Relaxed structures from a DFT study of the reaction N (adatom) + Sb (top layer) → N (top layer) + Sb (adatom) (an adatom's exchange into the top layer) on clean Si(001)-2×1, with its top layer of Sb

They can include metastable forms and reference structures, such as a clean host or a free molecule. Learned potentials proposed many of the starting structures, and made any amorphous part.

A slab (H32NSb16Si96, net moment 1 μB), relaxed in r2SCAN+rVV10 with the first 64 atoms held:
145
Lattice="15.3748 0 0 0 15.3748 0 0 0 22.5" pbc="T T F"
H 1.922 0.789 6
H 5.766 0.789 6
H 9.609 0.789 6
H 13.453 0.789 6
H 1.922 3.055 6
H 5.766 3.055 6
H 9.609 3.055 6
H 13.453 3.055 6
H 1.922 4.633 6
H 5.766 4.633 6
H 9.609 4.633 6
H 13.453 4.633 6
H 1.922 6.899 6
H 5.766 6.899 6
H 9.609 6.899 6
H 13.453 6.899 6
H 1.922 8.476 6
H 5.766 8.476 6
H 9.609 8.476 6
H 13.453 8.476 6
H 1.922 10.742 6
H 5.766 10.742 6
H 9.609 10.742 6
H 13.453 10.742 6
H 1.922 12.32 6
H 5.766 12.32 6
H 9.609 12.32 6
H 13.453 12.32 6
H 1.922 14.586 6
H 5.766 14.586 6
H 9.609 14.586 6
H 13.453 14.586 6
Si 1.922 1.922 6.968
Si 5.766 1.922 6.968
Si 9.609 1.922 6.968
Si 13.453 1.922 6.968
Si 1.922 5.766 6.968
Si 5.766 5.766 6.968
Si 9.609 5.766 6.968
Si 13.453 5.766 6.968
Si 1.922 9.609 6.968
Si 5.766 9.609 6.968
Si 9.609 9.609 6.968
Si 13.453 9.609 6.968
Si 1.922 13.453 6.968
Si 5.766 13.453 6.968
Si 9.609 13.453 6.968
Si 13.453 13.453 6.968
Si 0 1.922 8.327
Si 3.844 1.922 8.327
Si 7.687 1.922 8.327
Si 11.531 1.922 8.327
Si 0 5.766 8.327
Si 3.844 5.766 8.327
Si 7.687 5.766 8.327
Si 11.531 5.766 8.327
Si 0 9.609 8.327
Si 3.844 9.609 8.327
Si 7.687 9.609 8.327
Si 11.531 9.609 8.327
Si 0 13.453 8.327
Si 3.844 13.453 8.327
Si 7.687 13.453 8.327
Si 11.531 13.453 8.327
Si 11.54 0.004 9.674
Si 15.367 0.004 9.674
Si 3.873 3.843 9.685
Si 7.658 3.843 9.685
Si 11.561 3.844 9.685
Si 15.345 3.844 9.685
Si 3.85 7.689 9.69
Si 7.681 7.689 9.69
Si 11.535 7.685 9.679
Si 15.37 7.685 9.679
Si 3.87 11.532 9.684
Si 7.661 11.532 9.684
Si 11.558 11.53 9.68
Si 15.347 11.53 9.68
Si 3.855 15.371 9.692
Si 7.677 15.371 9.692
Si 13.453 0.051 11.044
Si 1.921 3.845 10.97
Si 9.61 3.845 10.97
Si 13.453 7.64 11.044
Si 1.915 7.728 11.026
Si 9.615 7.728 11.027
Si 1.919 11.531 10.974
Si 9.612 11.531 10.974
Si 1.912 15.346 11.015
Si 9.62 15.346 11.016
Si 5.766 0.012 11.09
Si 5.766 3.837 11.119
Si 13.453 3.845 11.119
Si 5.765 7.653 11.074
Si 5.766 11.531 11.107
Si 13.453 11.532 11.1
Si 1.92 1.921 12.297
Si 9.611 1.921 12.297
Si 1.92 5.77 12.296
Si 9.611 5.77 12.296
Si 13.453 9.535 12.403
Si 5.766 9.56 12.439
Si 1.912 9.674 12.378
Si 9.618 9.674 12.378
Si 1.886 13.401 12.356
Si 9.645 13.401 12.357
Si 13.453 13.53 12.403
Si 5.766 1.915 12.516
Si 13.453 1.923 12.508
Si 5.766 5.76 12.512
Si 13.453 5.768 12.508
Si 5.765 13.479 12.476
Si 0.106 1.917 13.747
Si 3.733 1.915 13.75
Si 7.798 1.916 13.749
Si 11.426 1.917 13.747
Si 0.107 5.773 13.747
Si 3.734 5.762 13.746
Si 7.797 5.763 13.746
Si 11.425 5.772 13.747
Si 0.002 9.613 13.742
Si 3.81 9.599 13.745
Si 7.721 9.599 13.745
Si 11.53 9.613 13.742
Si 3.764 13.479 13.736
Si 7.767 13.48 13.736
Si 11.535 13.457 13.743
Si 15.371 13.457 13.743
Sb 0.441 3.845 15.429
Sb 3.392 3.841 15.43
Sb 8.139 3.841 15.43
Sb 11.09 3.845 15.429
Sb 0.446 7.703 15.427
Sb 3.397 7.686 15.426
Sb 8.135 7.686 15.426
Sb 11.086 7.703 15.426
Sb 11.976 11.533 15.417
Sb 14.93 11.534 15.416
Sb 0.441 15.364 15.429
Sb 3.394 15.369 15.44
Sb 8.138 15.37 15.439
Sb 11.09 15.364 15.429
Sb 3.866 11.548 15.459
Sb 7.664 11.549 15.46
N 5.765 12.176 15.729

A slab (H32NSb16Si96, net moment 1 μB), relaxed in r2SCAN+rVV10 with the first 64 atoms held:
145
Lattice="15.3748 0 0 0 15.3748 0 0 0 22.5" pbc="T T F"
H 1.922 0.789 6
H 5.766 0.789 6
H 9.609 0.789 6
H 13.453 0.789 6
H 1.922 3.055 6
H 5.766 3.055 6
H 9.609 3.055 6
H 13.453 3.055 6
H 1.922 4.633 6
H 5.766 4.633 6
H 9.609 4.633 6
H 13.453 4.633 6
H 1.922 6.899 6
H 5.766 6.899 6
H 9.609 6.899 6
H 13.453 6.899 6
H 1.922 8.476 6
H 5.766 8.476 6
H 9.609 8.476 6
H 13.453 8.476 6
H 1.922 10.742 6
H 5.766 10.742 6
H 9.609 10.742 6
H 13.453 10.742 6
H 1.922 12.32 6
H 5.766 12.32 6
H 9.609 12.32 6
H 13.453 12.32 6
H 1.922 14.586 6
H 5.766 14.586 6
H 9.609 14.586 6
H 13.453 14.586 6
Si 1.922 1.922 6.968
Si 5.766 1.922 6.968
Si 9.609 1.922 6.968
Si 13.453 1.922 6.968
Si 1.922 5.766 6.968
Si 5.766 5.766 6.968
Si 9.609 5.766 6.968
Si 13.453 5.766 6.968
Si 1.922 9.609 6.968
Si 5.766 9.609 6.968
Si 9.609 9.609 6.968
Si 13.453 9.609 6.968
Si 1.922 13.453 6.968
Si 5.766 13.453 6.968
Si 9.609 13.453 6.968
Si 13.453 13.453 6.968
Si 0 1.922 8.327
Si 3.844 1.922 8.327
Si 7.687 1.922 8.327
Si 11.531 1.922 8.327
Si 0 5.766 8.327
Si 3.844 5.766 8.327
Si 7.687 5.766 8.327
Si 11.531 5.766 8.327
Si 0 9.609 8.327
Si 3.844 9.609 8.327
Si 7.687 9.609 8.327
Si 11.531 9.609 8.327
Si 0 13.453 8.327
Si 3.844 13.453 8.327
Si 7.687 13.453 8.327
Si 11.531 13.453 8.327
Si 3.873 0 9.684
Si 7.66 -0.001 9.685
Si 11.559 -0.001 9.685
Si 15.345 0 9.684
Si 3.87 3.842 9.679
Si 7.665 3.846 9.689
Si 11.553 3.846 9.689
Si 15.349 3.842 9.679
Si 3.871 7.686 9.681
Si 7.659 7.688 9.685
Si 11.56 7.688 9.685
Si 15.347 7.686 9.681
Si 3.866 11.536 9.674
Si 7.67 11.527 9.692
Si 11.549 11.527 9.692
Si 15.353 11.535 9.674
Si 1.922 0.002 10.968
Si 1.922 3.843 10.966
Si 9.609 3.856 10.995
Si 1.922 7.688 10.966
Si 9.609 7.686 10.972
Si 1.922 11.535 10.967
Si 9.609 11.499 11.013
Si 9.609 15.366 10.973
Si 5.766 0.002 11.116
Si 13.452 0.002 11.116
Si 5.761 3.838 11.105
Si 13.457 3.838 11.105
Si 5.762 7.687 11.11
Si 13.457 7.687 11.11
Si 5.757 11.549 11.093
Si 13.462 11.549 11.093
Si 1.922 1.923 12.29
Si 9.609 1.918 12.293
Si 1.922 5.766 12.286
Si 9.609 5.789 12.322
Si 1.922 9.612 12.284
Si 9.609 13.444 12.303
Si 1.922 13.455 12.29
Si 9.609 9.559 12.356
Si 5.766 1.924 12.514
Si 13.453 1.924 12.514
Si 5.759 5.755 12.498
Si 13.46 5.754 12.498
Si 5.734 9.633 12.475
Si 13.485 9.633 12.474
Si 5.766 13.455 12.513
Si 13.452 13.455 12.513
Si 0.109 1.924 13.743
Si 3.735 1.923 13.743
Si 7.797 1.918 13.747
Si 11.422 1.918 13.746
Si 0.109 5.764 13.737
Si 3.734 5.764 13.736
Si 7.768 5.759 13.748
Si 11.451 5.758 13.747
Si 0.115 9.616 13.737
Si 3.729 9.616 13.737
Si 7.723 9.637 13.737
Si 11.496 9.636 13.738
Si 0.109 13.455 13.742
Si 3.735 13.455 13.742
Si 7.792 13.441 13.754
Si 11.426 13.44 13.754
Sb 0.446 0.001 15.426
Sb 3.397 0.001 15.426
Sb 0.446 3.847 15.425
Sb 3.397 3.847 15.425
Sb 8.138 3.839 15.431
Sb 11.081 3.838 15.43
Sb 0.443 7.69 15.417
Sb 3.401 7.689 15.417
Sb 0.446 11.533 15.425
Sb 3.398 11.533 15.425
Sb 8.146 11.522 15.442
Sb 11.071 11.521 15.443
Sb 8.134 15.37 15.429
Sb 11.085 15.37 15.429
Sb 7.713 7.706 15.464
Sb 11.508 7.704 15.464
N 9.611 8.302 15.822

A slab (H32NSb16Si96, net moment 1 μB), relaxed in r2SCAN+rVV10 with the first 64 atoms held:
145
Lattice="15.3748 0 0 0 15.3748 0 0 0 22.5" pbc="T T F"
H 1.922 0.789 6
H 5.766 0.789 6
H 9.609 0.789 6
H 13.453 0.789 6
H 1.922 3.055 6
H 5.766 3.055 6
H 9.609 3.055 6
H 13.453 3.055 6
H 1.922 4.633 6
H 5.766 4.633 6
H 9.609 4.633 6
H 13.453 4.633 6
H 1.922 6.899 6
H 5.766 6.899 6
H 9.609 6.899 6
H 13.453 6.899 6
H 1.922 8.476 6
H 5.766 8.476 6
H 9.609 8.476 6
H 13.453 8.476 6
H 1.922 10.742 6
H 5.766 10.742 6
H 9.609 10.742 6
H 13.453 10.742 6
H 1.922 12.32 6
H 5.766 12.32 6
H 9.609 12.32 6
H 13.453 12.32 6
H 1.922 14.586 6
H 5.766 14.586 6
H 9.609 14.586 6
H 13.453 14.586 6
Si 1.922 1.922 6.968
Si 5.766 1.922 6.968
Si 9.609 1.922 6.968
Si 13.453 1.922 6.968
Si 1.922 5.766 6.968
Si 5.766 5.766 6.968
Si 9.609 5.766 6.968
Si 13.453 5.766 6.968
Si 1.922 9.609 6.968
Si 5.766 9.609 6.968
Si 9.609 9.609 6.968
Si 13.453 9.609 6.968
Si 1.922 13.453 6.968
Si 5.766 13.453 6.968
Si 9.609 13.453 6.968
Si 13.453 13.453 6.968
Si 0 1.922 8.327
Si 3.844 1.922 8.327
Si 7.687 1.922 8.327
Si 11.531 1.922 8.327
Si 0 5.766 8.327
Si 3.844 5.766 8.327
Si 7.687 5.766 8.327
Si 11.531 5.766 8.327
Si 0 9.609 8.327
Si 3.844 9.609 8.327
Si 7.687 9.609 8.327
Si 11.531 9.609 8.327
Si 0 13.453 8.327
Si 3.844 13.453 8.327
Si 7.687 13.453 8.327
Si 11.531 13.453 8.327
Si 7.665 0.002 9.689
Si 11.553 0.002 9.689
Si 3.871 3.843 9.681
Si 7.659 3.845 9.685
Si 11.56 3.845 9.685
Si 15.347 3.843 9.681
Si 3.866 7.692 9.674
Si 7.67 7.683 9.692
Si 11.548 7.683 9.692
Si 15.353 7.692 9.674
Si 3.873 11.532 9.684
Si 7.66 11.531 9.685
Si 11.559 11.531 9.685
Si 15.345 11.531 9.684
Si 3.87 15.373 9.68
Si 15.349 15.373 9.679
Si 1.922 -0.001 10.966
Si 9.609 0.012 10.994
Si 1.922 3.844 10.966
Si 9.609 3.842 10.972
Si 1.922 7.692 10.967
Si 9.609 7.654 11.013
Si 1.922 11.533 10.968
Si 9.609 11.521 10.973
Si 5.762 3.843 11.111
Si 13.457 3.843 11.111
Si 5.756 7.705 11.093
Si 13.462 7.705 11.093
Si 5.766 11.533 11.116
Si 13.452 11.532 11.116
Si 5.761 15.369 11.105
Si 13.457 15.369 11.105
Si 1.922 1.922 12.286
Si 9.609 1.945 12.321
Si 1.922 5.768 12.284
Si 1.922 9.612 12.289
Si 9.61 9.599 12.303
Si 9.609 13.448 12.293
Si 1.922 13.454 12.29
Si 9.609 5.715 12.357
Si 5.759 1.911 12.498
Si 13.46 1.911 12.498
Si 5.734 5.789 12.475
Si 13.485 5.789 12.475
Si 5.767 9.612 12.513
Si 13.452 9.611 12.513
Si 5.766 13.455 12.514
Si 13.453 13.455 12.513
Si 0.11 1.92 13.737
Si 3.735 1.92 13.736
Si 7.769 1.915 13.747
Si 11.45 1.914 13.747
Si 0.115 5.772 13.737
Si 3.729 5.772 13.737
Si 7.723 5.792 13.738
Si 11.496 5.791 13.739
Si 0.109 9.611 13.741
Si 3.735 9.611 13.742
Si 7.798 13.449 13.747
Si 11.421 13.449 13.746
Si 0.109 13.454 13.743
Si 3.735 13.454 13.743
Si 7.793 9.596 13.754
Si 11.426 9.595 13.754
Sb 0.446 0.003 15.425
Sb 3.397 0.003 15.425
Sb 0.443 3.846 15.417
Sb 3.401 3.846 15.417
Sb 0.447 7.689 15.425
Sb 3.398 7.689 15.425
Sb 8.146 7.677 15.443
Sb 11.071 7.676 15.444
Sb 0.446 11.532 15.426
Sb 3.397 11.532 15.426
Sb 8.134 11.526 15.429
Sb 11.085 11.526 15.429
Sb 8.138 15.37 15.431
Sb 11.081 15.37 15.431
Sb 7.713 3.861 15.465
Sb 11.507 3.86 15.465
N 9.61 4.458 15.83

A slab (H32NSb16Si96, net moment 1 μB), relaxed in r2SCAN+rVV10 with the first 64 atoms held:
145
Lattice="15.3748 0 0 0 15.3748 0 0 0 22.5" pbc="T T F"
H 1.922 0.789 6
H 5.766 0.789 6
H 9.609 0.789 6
H 13.453 0.789 6
H 1.922 3.055 6
H 5.766 3.055 6
H 9.609 3.055 6
H 13.453 3.055 6
H 1.922 4.633 6
H 5.766 4.633 6
H 9.609 4.633 6
H 13.453 4.633 6
H 1.922 6.899 6
H 5.766 6.899 6
H 9.609 6.899 6
H 13.453 6.899 6
H 1.922 8.476 6
H 5.766 8.476 6
H 9.609 8.476 6
H 13.453 8.476 6
H 1.922 10.742 6
H 5.766 10.742 6
H 9.609 10.742 6
H 13.453 10.742 6
H 1.922 12.32 6
H 5.766 12.32 6
H 9.609 12.32 6
H 13.453 12.32 6
H 1.922 14.586 6
H 5.766 14.586 6
H 9.609 14.586 6
H 13.453 14.586 6
Si 1.922 1.922 6.968
Si 5.766 1.922 6.968
Si 9.609 1.922 6.968
Si 13.453 1.922 6.968
Si 1.922 5.766 6.968
Si 5.766 5.766 6.968
Si 9.609 5.766 6.968
Si 13.453 5.766 6.968
Si 1.922 9.609 6.968
Si 5.766 9.609 6.968
Si 9.609 9.609 6.968
Si 13.453 9.609 6.968
Si 1.922 13.453 6.968
Si 5.766 13.453 6.968
Si 9.609 13.453 6.968
Si 13.453 13.453 6.968
Si 0 1.922 8.327
Si 3.844 1.922 8.327
Si 7.687 1.922 8.327
Si 11.531 1.922 8.327
Si 0 5.766 8.327
Si 3.844 5.766 8.327
Si 7.687 5.766 8.327
Si 11.531 5.766 8.327
Si 0 9.609 8.327
Si 3.844 9.609 8.327
Si 7.687 9.609 8.327
Si 11.531 9.609 8.327
Si 0 13.453 8.327
Si 3.844 13.453 8.327
Si 7.687 13.453 8.327
Si 11.531 13.453 8.327
Si 3.877 0.002 9.686
Si 7.668 0.004 9.691
Si 11.549 0.003 9.692
Si 3.853 3.844 9.662
Si 7.661 3.844 9.677
Si 11.587 3.844 9.662
Si 15.35 3.844 9.679
Si 3.877 7.686 9.686
Si 7.668 7.684 9.691
Si 11.549 7.685 9.692
Si 15.353 7.691 9.676
Si 3.874 11.531 9.69
Si 7.656 11.531 9.689
Si 11.542 11.531 9.699
Si 15.337 11.531 9.688
Si 15.353 15.371 9.676
Si 9.641 3.844 10.922
Si 1.924 0 10.968
Si 9.605 0.022 11.006
Si 1.92 3.844 10.968
Si 1.924 7.687 10.968
Si 9.605 7.665 11.006
Si 1.917 11.531 10.969
Si 9.588 11.531 11.003
Si 5.774 0.007 11.118
Si 5.736 3.844 11.069
Si 13.466 3.844 11.108
Si 5.774 7.68 11.118
Si 13.461 7.7 11.096
Si 5.771 11.531 11.13
Si 13.44 11.531 11.127
Si 13.461 15.362 11.096
Si 1.923 1.922 12.289
Si 9.62 1.979 12.303
Si 9.62 5.708 12.303
Si 1.923 5.765 12.289
Si 1.915 9.609 12.289
Si 9.584 9.592 12.321
Si 1.915 13.453 12.289
Si 9.584 13.47 12.321
Si 13.477 1.902 12.481
Si 5.755 1.95 12.487
Si 5.755 5.737 12.488
Si 13.477 5.785 12.481
Si 5.764 9.596 12.523
Si 13.441 9.604 12.522
Si 5.764 13.466 12.523
Si 13.441 13.459 12.522
Si 0.111 1.921 13.739
Si 3.737 1.931 13.737
Si 11.475 1.928 13.726
Si 7.771 2.248 13.706
Si 7.771 5.44 13.707
Si 0.111 5.766 13.739
Si 3.737 5.756 13.737
Si 11.475 5.759 13.726
Si 0.103 9.607 13.745
Si 3.727 9.606 13.742
Si 0.103 13.455 13.745
Si 3.727 13.455 13.742
Si 7.774 9.519 13.788
Si 11.406 9.594 13.763
Si 7.774 13.544 13.788
Si 11.406 13.468 13.762
N 7.844 3.843 14.468
Sb 0.45 0.004 15.426
Sb 3.401 0.006 15.421
Sb 11.056 0.043 15.43
Sb 8.127 0.248 15.423
Sb 0.435 3.844 15.425
Sb 3.393 3.843 15.423
Sb 11.679 3.843 15.427
Sb 8.127 7.44 15.422
Sb 11.056 7.644 15.431
Sb 0.45 7.684 15.426
Sb 3.401 7.68 15.421
Sb 0.443 11.531 15.427
Sb 3.394 11.531 15.425
Sb 8.126 11.531 15.447
Sb 11.071 11.531 15.438
Sb 8.924 3.842 16.261
